Relaxed structures: Cmcm ZrGe2(021) on R-3m PtCoO2(0001)

2 cells of ZrGe2(021) on 9 of PtCoO2(0001), with [100] along [41-50]; the film is strained by −0.4% and −3.6% in the plane and +1.7% along its normal. The learned potential PET-MAD placed the film on the substrate, for up to three pairs of terminations. DFT then relaxed up to 6 Å on each side of the interface, with the rest of the substrate held and the rest of the film rigid, and the same atoms of each slab alone.

The interface (18 Co, 32 Ge, 36 O, 18 Pt and 16 Zr atoms), relaxed in r2SCAN+rVV10:
120
Lattice="-1.4077 7.3145 0 -8.4461 0 0 0 0 38.4" pbc="T T F"
O -7.036 0.813 7.147
O -4.221 0.813 7.147
O -1.405 0.813 7.147
O -8.444 3.251 7.147
O -5.628 3.251 7.147
O -2.813 3.251 7.147
O -7.036 5.689 7.147
O -4.221 5.689 7.147
O -1.405 5.689 7.147
Co -8.444 1.625 8.017
Co -5.629 1.625 8.017
Co -2.814 1.625 8.017
Co -7.037 4.063 8.017
Co -4.221 4.063 8.017
Co -1.406 4.063 8.017
Co -8.444 6.501 8.017
Co -5.629 6.501 8.017
Co -2.814 6.501 8.017
O -7.037 2.436 9.014
O -4.221 2.436 9.014
O -1.406 2.436 9.014
O -8.444 4.874 9.014
O -5.629 4.874 9.014
O -2.814 4.874 9.014
O -9.852 7.312 9.014
O -7.037 7.312 9.014
O -4.221 7.312 9.014
Pt -7.039 2.437 10.984
Pt -4.223 2.437 10.984
Pt -1.408 2.437 10.984
Pt -8.447 4.875 10.984
Pt -5.631 4.875 10.984
Pt -2.816 4.875 10.984
Pt -7.039 7.313 10.984
Pt -4.223 7.313 10.984
Pt -1.408 7.313 10.984
O -5.637 0.008 12.996
O -2.813 0.007 12.991
O 0 0.006 13
O -7.034 2.43 12.994
O -4.226 2.441 12.999
O -1.413 2.427 12.992
O -8.452 4.878 12.985
O -5.635 4.872 12.985
O -2.805 4.872 12.988
Co -8.451 3.243 13.947
Co -7.051 5.693 13.949
Co -4.212 5.685 13.944
Co -7.045 0.814 13.984
Co -4.223 0.818 13.965
Co -1.407 0.814 13.977
Co -2.813 3.249 13.963
Co -5.632 3.25 13.965
Co -1.405 5.692 13.964
O -8.447 1.634 14.939
O -2.825 1.638 14.934
O -7.068 4.068 14.886
O -4.215 4.066 14.922
O -1.391 4.064 14.911
O -5.62 6.49 14.872
O -2.807 6.489 14.925
O -5.634 1.629 14.955
O -8.461 6.501 14.951
Pt -5.571 6.427 16.923
Pt -7.151 4.042 16.964
Pt -1.356 4.131 17.021
Pt -5.639 1.669 17.113
Pt -2.85 1.708 17.087
Pt -4.207 4.107 17.093
Pt -2.894 6.468 17.086
Pt -8.535 1.534 17.15
Pt -8.42 6.532 17.165
Ge -5.851 3.518 18.785
Ge -6.671 7.199 18.769
Ge -1.661 0.705 18.933
Ge -2.497 4.231 19.034
Zr -8.206 4.865 19.576
Zr -7.488 1.208 19.704
Zr -4.591 5.758 19.854
Zr -3.932 1.99 20.01
Ge -1.263 2.634 20.731
Ge -1.954 6.29 20.692
Ge -6.495 3.332 21.149
Ge -7.179 6.953 21.164
Ge -3.403 0.242 22
Ge -4.128 3.911 21.981
Ge -8.557 0.964 22.42
Ge -9.261 4.629 22.396
Zr -5.857 1.56 23.151
Zr -6.565 5.22 23.158
Zr -2.337 2.384 23.396
Zr -3.034 6.033 23.374
Ge -8.097 2.978 24.128
Ge -8.8 6.635 24.128
Ge -4.09 0.038 24.517
Ge -4.794 3.695 24.517
Ge -1.795 0.605 25.437
Ge -2.499 4.262 25.437
Ge -6.937 1.323 25.826
Ge -7.641 4.98 25.826
Zr -4.26 1.922 26.524
Zr -4.964 5.579 26.524
Zr -0.72 2.738 26.775
Zr -1.424 6.395 26.775
Ge -6.487 3.333 27.537
Ge -7.191 6.99 27.537
Ge -2.579 0.389 27.997
Ge -3.283 4.046 27.997
Ge -0.248 0.943 28.82
Ge -0.952 4.601 28.82
Ge -5.248 1.679 29.374
Ge -5.951 5.336 29.374
Zr -2.55 2.323 29.985
Zr -3.254 5.981 29.985
Zr -7.539 3.098 30.169
Zr -8.243 6.755 30.169
Ge -4.913 3.636 31.015
Ge -5.617 7.293 31.015
Ge -0.484 0.893 31.313
Ge -1.188 4.55 31.313

The strained slab of Cmcm ZrGe2(021) alone (32 Ge and 16 Zr atoms), relaxed in r2SCAN+rVV10:
48
Lattice="-1.4077 7.3145 0 -8.4461 0 0 0 0 25.92" pbc="T T F"
Ge -6.095 3.419 6.663
Ge -6.798 7.076 6.663
Ge -1.663 0.643 6.906
Ge -2.367 4.301 6.906
Zr -7.48 1.226 7.761
Zr -8.184 4.883 7.76
Zr -4.044 1.992 7.974
Zr -4.747 5.65 7.974
Ge -1.329 2.63 8.553
Ge -2.033 6.287 8.553
Ge -6.332 3.378 9.118
Ge -7.036 7.035 9.118
Ge -3.32 0.259 9.947
Ge -4.024 3.916 9.947
Ge -8.554 0.965 10.403
Ge -9.258 4.622 10.403
Zr -5.865 1.571 11.139
Zr -6.569 5.228 11.139
Zr -2.327 2.384 11.408
Zr -3.031 6.041 11.408
Ge -8.1 2.985 12.114
Ge -8.804 6.642 12.114
Ge -4.094 0.045 12.503
Ge -4.797 3.702 12.503
Ge -1.798 0.612 13.423
Ge -2.502 4.269 13.423
Ge -6.94 1.33 13.812
Ge -7.644 4.987 13.812
Zr -4.264 1.929 14.509
Zr -4.968 5.586 14.509
Zr -0.724 2.745 14.761
Zr -1.428 6.402 14.761
Ge -6.49 3.34 15.523
Ge -7.194 6.998 15.523
Ge -2.583 0.396 15.982
Ge -3.287 4.053 15.982
Ge -0.252 0.951 16.805
Ge -0.955 4.608 16.805
Ge -5.251 1.686 17.36
Ge -5.955 5.343 17.36
Zr -2.553 2.33 17.971
Zr -3.257 5.988 17.971
Zr -7.542 3.105 18.154
Zr -8.246 6.762 18.154
Ge -4.917 3.643 19.001
Ge -5.621 7.3 19.001
Ge -0.487 0.9 19.299
Ge -1.191 4.557 19.299
